Relaxed structures from a DFT study of Cu on W's site at the top of the slip by 1/2[1-11] on (110) in W (Im-3m)

They can include metastable forms and reference structures, such as a clean host or a free molecule. Learned potentials proposed many of the starting structures, and made any amorphous part.

A guest at one site (CuW119), relaxed in r2SCAN with the slip held:
120
Lattice="7.3183 -5.1748 0 1.8296 10.3497 0 0.4574 -1.2937 22.5901" pbc="T T T"
W 5.49 -3.882 1.032
W 1.829 -1.294 1.032
W 4.575 -1.293 1.03
W 7.319 -1.294 1.032
W 0.915 1.294 1.032
W 3.659 1.293 1.032
W 6.403 1.294 1.033
W 2.745 3.882 1.029
W 5.488 3.881 1.033
W 8.233 3.881 1.03
W 1.83 6.468 1.033
W 4.574 6.47 1.034
W 7.319 -5.174 3.278
W 3.659 -2.587 3.277
W 6.401 -2.586 3.277
W 2.747 -0.001 3.277
W 5.489 0 3.277
W 8.235 -0.001 3.276
W 1.829 2.587 3.278
W 4.572 2.588 3.277
W 7.318 2.588 3.277
W 3.659 5.174 3.278
W 6.405 5.174 3.277
W 2.743 7.763 3.277
W 5.486 -3.878 5.519
W 1.832 -1.297 5.519
W 4.574 -1.294 5.534
W 7.315 -1.291 5.519
W 0.915 1.294 5.512
W 3.662 1.291 5.519
W 6.404 1.295 5.516
W 2.745 3.883 5.517
W 5.489 3.881 5.522
W 8.233 3.88 5.516
W 1.829 6.469 5.52
W 4.574 6.468 5.516
W 1.839 2.593 7.749
W 7.308 -5.18 7.75
W 3.663 -2.59 7.756
W 6.433 -2.609 7.77
W 2.714 0.021 7.77
W 5.487 0.003 7.757
W 8.231 -0.001 7.754
W 4.577 2.583 7.754
W 7.318 2.585 7.757
W 3.66 5.179 7.756
W 6.4 5.178 7.753
W 2.746 7.763 7.754
Cu 0.917 1.296 9.919
W 5.499 -3.871 10.017
W 1.832 -1.291 9.985
W 4.574 -1.29 9.959
W 7.315 -1.302 9.988
W 3.649 1.282 10.018
W 6.43 1.295 10.006
W 2.714 3.84 9.983
W 5.487 3.882 9.984
W 8.263 3.923 9.985
W 1.831 6.467 10.007
W 4.547 6.468 10.005
W 6.867 -3.87 12.332
W 2.277 1.283 12.332
W 3.195 -1.275 12.396
W 5.956 -1.311 12.403
W 5.029 1.297 12.43
W 7.77 1.289 12.443
W 1.384 3.911 12.433
W 4.118 3.883 12.411
W 6.86 3.877 12.413
W 3.21 6.475 12.44
W 5.95 6.464 12.431
W 2.273 9.027 12.433
W 5.038 -2.591 14.641
W 7.777 -2.596 14.635
W 1.372 0.008 14.634
W 4.108 0.004 14.642
W 6.859 -0.003 14.666
W 3.197 2.591 14.651
W 5.941 2.59 14.661
W 8.688 2.588 14.668
W 2.291 5.173 14.668
W 5.035 5.173 14.66
W 7.782 5.171 14.652
W 4.118 7.765 14.666
W 6.862 -3.88 16.884
W 3.203 -1.293 16.887
W 5.944 -1.294 16.887
W 2.286 1.292 16.884
W 5.029 1.294 16.892
W 7.774 1.293 16.896
W 1.372 3.879 16.893
W 4.116 3.879 16.893
W 6.862 3.883 16.893
W 3.204 6.469 16.896
W 5.949 6.468 16.893
W 2.288 9.058 16.894
W 5.032 -2.587 19.133
W 7.774 -2.589 19.132
W 1.373 0.002 19.131
W 4.116 0 19.133
W 6.861 -0.001 19.133
W 3.201 2.588 19.133
W 5.945 2.586 19.134
W 8.691 2.589 19.135
W 2.286 5.174 19.135
W 5.032 5.176 19.134
W 7.777 5.175 19.134
W 4.117 7.762 19.134
W 6.862 -3.882 21.379
W 3.201 -1.292 21.379
W 5.946 -1.295 21.379
W 2.287 1.294 21.38
W 5.032 1.293 21.378
W 7.776 1.293 21.38
W 1.371 3.881 21.379
W 4.116 3.881 21.38
W 6.86 3.882 21.38
W 3.203 6.469 21.379
W 5.946 6.468 21.379
W 2.287 9.056 21.38

A guest at one site (CuW119), relaxed in r2SCAN with the slip held:
120
Lattice="7.3183 -5.1748 0 1.8296 10.3497 0 0.4574 -1.2937 22.5901" pbc="T T T"
W 5.488 -3.88 1.035
W 1.831 -1.295 1.035
W 4.574 -1.293 1.033
W 7.319 -1.294 1.032
W 0.913 1.293 1.034
W 3.658 1.294 1.033
W 6.403 1.294 1.033
W 2.744 3.88 1.033
W 5.49 3.881 1.033
W 8.234 3.882 1.034
W 1.829 6.47 1.033
W 4.575 6.468 1.032
W 7.318 -5.175 3.278
W 3.659 -2.587 3.292
W 6.402 -2.586 3.274
W 2.746 -0.002 3.275
W 5.489 0 3.275
W 8.233 0 3.278
W 1.83 2.587 3.275
W 4.574 2.588 3.279
W 7.318 2.587 3.275
W 3.659 5.175 3.275
W 6.403 5.176 3.274
W 2.747 7.761 3.274
W 5.509 -3.898 5.542
W 1.809 -1.278 5.542
W 4.573 -1.295 5.513
W 7.316 -1.294 5.513
W 0.917 1.298 5.513
W 3.659 1.291 5.515
W 6.402 1.291 5.515
W 2.746 3.884 5.515
W 5.488 3.884 5.515
W 8.233 3.878 5.511
W 1.831 6.469 5.513
W 4.574 6.469 5.514
Cu 7.315 -5.177 7.742
W 3.659 -2.588 7.74
W 6.401 -2.58 7.746
W 5.498 0.005 7.746
W 8.234 0.001 7.747
W 1.81 2.562 7.739
W 4.574 2.588 7.746
W 7.338 2.613 7.739
W 3.65 5.168 7.746
W 2.748 7.756 7.746
W 2.752 0.001 7.754
W 6.397 5.174 7.755
W 5.509 -3.903 9.932
W 1.81 -1.272 9.935
W 4.562 -1.293 9.997
W 7.321 -1.291 9.989
W 0.901 1.317 9.99
W 3.664 1.295 9.979
W 6.402 1.294 9.984
W 2.746 3.881 9.985
W 5.484 3.879 9.982
W 8.248 3.859 9.99
W 1.826 6.468 9.987
W 4.586 6.466 9.997
W 6.866 -3.875 12.401
W 3.194 -1.301 12.402
W 5.949 -1.286 12.425
W 2.29 1.287 12.416
W 5.03 1.292 12.421
W 7.776 1.296 12.416
W 1.373 3.878 12.417
W 4.119 3.883 12.423
W 6.858 3.887 12.419
W 3.199 6.462 12.425
W 5.954 6.476 12.399
W 2.28 9.05 12.4
W 5.031 -2.587 14.655
W 7.777 -2.589 14.66
W 1.373 -0.002 14.652
W 4.117 -0.001 14.66
W 6.862 0 14.662
W 3.201 2.587 14.66
W 5.947 2.588 14.661
W 8.69 2.589 14.661
W 2.285 5.175 14.662
W 5.031 5.175 14.662
W 7.775 5.177 14.653
W 4.117 7.762 14.655
W 6.861 -3.881 16.893
W 3.201 -1.294 16.894
W 5.946 -1.294 16.895
W 2.287 1.292 16.895
W 5.031 1.294 16.895
W 7.776 1.294 16.896
W 1.372 3.88 16.896
W 4.117 3.881 16.895
W 6.861 3.883 16.896
W 3.202 6.469 16.897
W 5.947 6.469 16.893
W 2.287 9.056 16.892
W 5.031 -2.588 19.136
W 7.775 -2.588 19.137
W 1.372 0 19.136
W 4.117 0 19.136
W 6.861 0 19.137
W 3.202 2.587 19.137
W 5.945 2.588 19.137
W 8.691 2.588 19.137
W 2.288 5.175 19.137
W 5.032 5.175 19.137
W 7.776 5.175 19.135
W 4.117 7.763 19.135
W 6.861 -3.882 21.383
W 3.201 -1.293 21.382
W 5.945 -1.295 21.383
W 2.287 1.294 21.381
W 5.031 1.293 21.382
W 7.776 1.294 21.381
W 1.372 3.881 21.383
W 4.117 3.881 21.383
W 6.861 3.881 21.382
W 3.202 6.469 21.382
W 5.946 6.468 21.38
W 2.288 9.056 21.383

A guest at one site (CuW119), relaxed in r2SCAN with the slip held:
120
Lattice="7.3183 -5.1748 0 1.8296 10.3497 0 0.4574 -1.2937 22.5901" pbc="T T T"
W 5.488 -3.88 1.032
W 1.831 -1.294 1.031
W 4.574 -1.293 1.048
W 7.316 -1.294 1.03
W 0.915 1.294 1.032
W 3.66 1.292 1.031
W 6.403 1.293 1.031
W 2.745 3.881 1.034
W 5.489 3.881 1.036
W 8.233 3.882 1.034
W 1.83 6.468 1.036
W 4.574 6.469 1.032
W 7.314 -5.18 3.267
W 3.659 -2.585 3.271
W 6.426 -2.603 3.297
W 2.723 0.016 3.298
W 5.489 -0.002 3.271
W 8.232 -0.001 3.274
W 1.832 2.591 3.265
W 4.574 2.585 3.275
W 7.315 2.584 3.276
W 3.662 5.178 3.276
W 6.403 5.178 3.275
W 2.746 7.764 3.275
W 5.481 -3.879 5.513
W 1.831 -1.297 5.51
W 4.574 -1.294 5.509
W 7.316 -1.292 5.511
Cu 0.917 1.298 5.5
W 3.666 1.29 5.511
W 6.41 1.301 5.509
W 2.725 3.854 5.507
W 5.489 3.88 5.512
W 8.251 3.908 5.507
W 1.829 6.468 5.511
W 4.568 6.461 5.51
W 7.324 -5.175 7.747
W 3.662 -2.588 7.748
W 6.428 -2.606 7.711
W 2.72 0.017 7.711
W 5.485 0 7.747
W 8.234 -0.001 7.74
W 1.825 2.588 7.746
W 4.574 2.585 7.737
W 7.319 2.584 7.741
W 3.659 5.177 7.741
W 6.404 5.177 7.738
W 2.743 7.764 7.74
W 5.494 -3.89 9.988
W 1.839 -1.294 9.983
W 4.575 -1.292 9.954
W 7.308 -1.293 9.983
W 0.915 1.292 9.981
W 3.655 1.302 9.987
W 6.402 1.295 9.984
W 2.749 3.881 9.984
W 5.487 3.882 9.973
W 8.227 3.881 9.984
W 1.83 6.468 9.979
W 4.575 6.468 9.985
W 6.859 -3.881 12.419
W 3.204 -1.294 12.413
W 5.945 -1.295 12.414
W 2.288 1.295 12.419
W 5.033 1.293 12.42
W 7.778 1.293 12.419
W 1.371 3.879 12.421
W 4.114 3.88 12.414
W 6.863 3.881 12.413
W 3.2 6.471 12.42
W 5.942 6.469 12.423
W 2.289 9.059 12.423
W 5.031 -2.587 14.662
W 7.774 -2.588 14.662
W 1.374 0 14.661
W 4.117 -0.001 14.662
W 6.861 0 14.663
W 3.203 2.587 14.663
W 5.946 2.588 14.66
W 8.69 2.589 14.662
W 2.287 5.174 14.662
W 5.031 5.174 14.66
W 7.775 5.175 14.663
W 4.117 7.763 14.663
W 6.861 -3.882 16.897
W 3.202 -1.294 16.897
W 5.946 -1.293 16.898
W 2.287 1.294 16.898
W 5.032 1.293 16.897
W 7.776 1.294 16.898
W 1.372 3.881 16.898
W 4.117 3.881 16.897
W 6.86 3.882 16.898
W 3.202 6.468 16.897
W 5.947 6.469 16.898
W 2.287 9.056 16.898
W 5.031 -2.588 19.138
W 7.776 -2.587 19.14
W 1.373 0 19.14
W 4.116 0 19.139
W 6.861 0 19.141
W 3.202 2.587 19.137
W 5.946 2.587 19.139
W 8.69 2.587 19.138
W 2.288 5.175 19.14
W 5.031 5.175 19.141
W 7.776 5.175 19.139
W 4.117 7.762 19.14
W 6.859 -3.88 21.385
W 3.204 -1.295 21.385
W 5.945 -1.294 21.384
W 2.286 1.293 21.384
W 5.03 1.295 21.383
W 7.776 1.294 21.383
W 1.373 3.88 21.383
W 4.117 3.881 21.384
W 6.862 3.88 21.383
W 3.2 6.47 21.384
W 5.946 6.469 21.384
W 2.287 9.057 21.384

A guest at one site (CuW119), relaxed in r2SCAN with the slip held:
120
Lattice="7.3183 -5.1748 0 1.8296 10.3497 0 0.4574 -1.2937 22.5901" pbc="T T T"
W 4.574 -1.296 1.028
W 7.317 -1.295 1.034
W 0.919 1.297 1.026
W 3.659 1.292 1.033
W 6.401 1.291 1.034
W 2.747 3.885 1.033
W 5.489 3.883 1.033
W 8.23 3.878 1.025
W 1.83 6.47 1.034
W 4.574 6.47 1.028
W 5.511 -3.898 1.059
W 1.807 -1.277 1.059
Cu 7.315 -5.181 3.267
W 3.659 -2.587 3.271
W 6.402 -2.585 3.271
W 2.754 -0.003 3.27
W 5.496 0.009 3.271
W 8.234 0.001 3.272
W 1.811 2.558 3.271
W 4.575 2.588 3.272
W 7.338 2.618 3.271
W 3.653 5.165 3.272
W 6.394 5.18 3.271
W 2.746 7.76 3.271
W 5.511 -3.897 5.479
W 1.807 -1.278 5.479
W 4.574 -1.295 5.51
W 7.318 -1.296 5.506
W 0.917 1.297 5.512
W 3.659 1.292 5.506
W 6.402 1.291 5.505
W 2.747 3.884 5.506
W 5.489 3.883 5.506
W 8.231 3.877 5.513
W 1.831 6.47 5.506
W 4.574 6.47 5.511
W 7.319 -5.175 7.738
W 3.66 -2.587 7.721
W 6.401 -2.587 7.743
W 2.746 -0.002 7.742
W 5.489 -0.001 7.739
W 8.233 0 7.738
W 1.832 2.586 7.739
W 4.574 2.587 7.736
W 7.316 2.588 7.74
W 3.659 5.176 7.74
W 6.402 5.177 7.743
W 2.747 7.762 7.744
W 5.487 -3.88 9.978
W 1.832 -1.296 9.978
W 4.574 -1.295 9.983
W 7.321 -1.297 9.982
W 0.912 1.292 9.981
W 3.659 1.294 9.983
W 6.404 1.296 9.979
W 2.742 3.88 9.98
W 5.489 3.882 9.983
W 8.236 3.882 9.98
W 1.827 6.473 9.984
W 4.575 6.468 9.984
W 6.861 -3.879 12.42
W 3.2 -1.29 12.422
W 5.944 -1.294 12.417
W 2.286 1.294 12.421
W 5.032 1.294 12.418
W 7.776 1.289 12.419
W 1.373 3.881 12.418
W 4.116 3.879 12.417
W 6.861 3.881 12.421
W 3.204 6.471 12.422
W 5.946 6.466 12.421
W 2.288 9.057 12.417
W 5.031 -2.588 14.664
W 7.774 -2.587 14.663
W 1.371 0.001 14.664
W 4.117 0 14.663
W 6.861 0 14.663
W 3.202 2.588 14.663
W 5.946 2.587 14.664
W 8.691 2.587 14.663
W 2.288 5.175 14.662
W 5.032 5.175 14.664
W 7.776 5.174 14.662
W 4.117 7.763 14.663
W 6.861 -3.881 16.901
W 3.201 -1.293 16.9
W 5.945 -1.294 16.901
W 2.287 1.295 16.898
W 5.031 1.293 16.9
W 7.776 1.292 16.898
W 1.372 3.881 16.901
W 4.117 3.882 16.901
W 6.862 3.88 16.9
W 3.201 6.469 16.901
W 5.946 6.468 16.899
W 2.287 9.056 16.9
W 5.032 -2.587 19.141
W 7.777 -2.588 19.14
W 1.371 -0.001 19.141
W 4.115 0.001 19.14
W 6.861 0.001 19.142
W 3.202 2.587 19.142
W 5.947 2.587 19.14
W 8.691 2.588 19.142
W 2.286 5.176 19.14
W 5.031 5.175 19.141
W 7.774 5.176 19.142
W 4.118 7.76 19.142
W 6.859 -3.881 21.382
W 3.204 -1.295 21.383
W 5.946 -1.294 21.383
W 2.287 1.294 21.384
W 5.031 1.294 21.388
W 7.775 1.294 21.383
W 1.372 3.881 21.388
W 4.117 3.882 21.383
W 6.859 3.883 21.383
W 3.204 6.468 21.382
W 5.946 6.468 21.401
W 2.287 9.056 21.384

A guest at one site (CuW119), relaxed in r2SCAN with the slip held:
120
Lattice="7.3183 -5.1748 0 1.8296 10.3497 0 0.4574 -1.2937 22.5901" pbc="T T T"
W 5.48 -3.879 1.03
W 1.832 -1.298 1.029
W 4.574 -1.294 1.028
W 7.315 -1.29 1.028
Cu 0.918 1.3 1.027
W 3.668 1.29 1.028
W 6.41 1.302 1.029
W 2.724 3.85 1.028
W 5.488 3.88 1.028
W 8.253 3.911 1.028
W 1.829 6.467 1.029
W 4.568 6.46 1.029
W 6.426 -2.604 3.242
W 2.722 0.016 3.242
W 7.315 -5.178 3.274
W 3.659 -2.585 3.272
W 5.489 -0.001 3.272
W 8.232 -0.001 3.267
W 1.833 2.59 3.274
W 4.574 2.585 3.267
W 7.316 2.584 3.266
W 3.662 5.178 3.266
W 6.403 5.177 3.267
W 2.745 7.764 3.267
W 5.487 -3.879 5.507
W 1.831 -1.294 5.508
W 4.574 -1.294 5.49
W 7.317 -1.293 5.508
W 0.914 1.294 5.506
W 3.661 1.292 5.507
W 6.403 1.293 5.507
W 2.745 3.881 5.506
W 5.489 3.881 5.502
W 8.232 3.882 5.505
W 1.83 6.468 5.503
W 4.575 6.469 5.506
W 7.319 -5.173 7.739
W 3.659 -2.587 7.741
W 6.401 -2.586 7.739
W 2.747 -0.002 7.738
W 5.489 0 7.741
W 8.234 -0.002 7.74
W 1.83 2.587 7.74
W 4.573 2.588 7.74
W 7.319 2.588 7.74
W 3.659 5.174 7.74
W 6.404 5.174 7.741
W 2.742 7.763 7.739
W 5.488 -3.881 9.984
W 1.829 -1.294 9.983
W 4.574 -1.292 9.986
W 7.319 -1.295 9.985
W 0.914 1.292 9.981
W 3.659 1.293 9.981
W 6.404 1.294 9.979
W 2.747 3.88 9.987
W 5.49 3.882 9.983
W 8.232 3.881 9.987
W 1.829 6.468 9.98
W 4.572 6.472 9.98
W 6.862 -3.88 12.422
W 3.202 -1.295 12.421
W 5.946 -1.293 12.424
W 2.287 1.294 12.421
W 5.032 1.295 12.42
W 7.776 1.293 12.42
W 1.37 3.884 12.423
W 4.116 3.882 12.423
W 6.86 3.881 12.423
W 3.202 6.467 12.419
W 5.947 6.465 12.421
W 2.287 9.057 12.424
W 5.031 -2.587 14.666
W 7.776 -2.588 14.667
W 1.372 0 14.667
W 4.116 0.001 14.666
W 6.86 0.001 14.668
W 3.202 2.587 14.665
W 5.946 2.587 14.666
W 8.691 2.587 14.664
W 2.287 5.176 14.666
W 5.031 5.175 14.668
W 7.776 5.175 14.666
W 4.117 7.762 14.665
W 6.859 -3.88 16.904
W 3.203 -1.295 16.904
W 5.946 -1.294 16.901
W 2.287 1.293 16.903
W 5.03 1.295 16.902
W 7.776 1.294 16.902
W 1.373 3.88 16.901
W 4.117 3.881 16.902
W 6.862 3.88 16.902
W 3.201 6.469 16.902
W 5.946 6.469 16.902
W 2.288 9.057 16.902
W 7.774 -2.587 19.138
W 1.372 0 19.141
W 4.119 -0.002 19.138
W 6.861 0 19.14
W 3.201 2.588 19.142
W 5.946 2.587 19.145
W 8.691 2.588 19.142
W 2.287 5.175 19.144
W 5.031 5.175 19.141
W 7.774 5.176 19.139
W 4.118 7.762 19.139
W 5.031 -2.587 19.157
W 6.885 -3.898 21.41
W 3.178 -1.277 21.41
W 5.946 -1.295 21.379
W 2.291 1.297 21.375
W 5.032 1.291 21.384
W 7.772 1.29 21.384
W 1.371 3.881 21.384
W 4.119 3.885 21.385
W 6.86 3.884 21.384
W 3.203 6.47 21.385
W 5.947 6.47 21.379
W 2.282 9.052 21.377
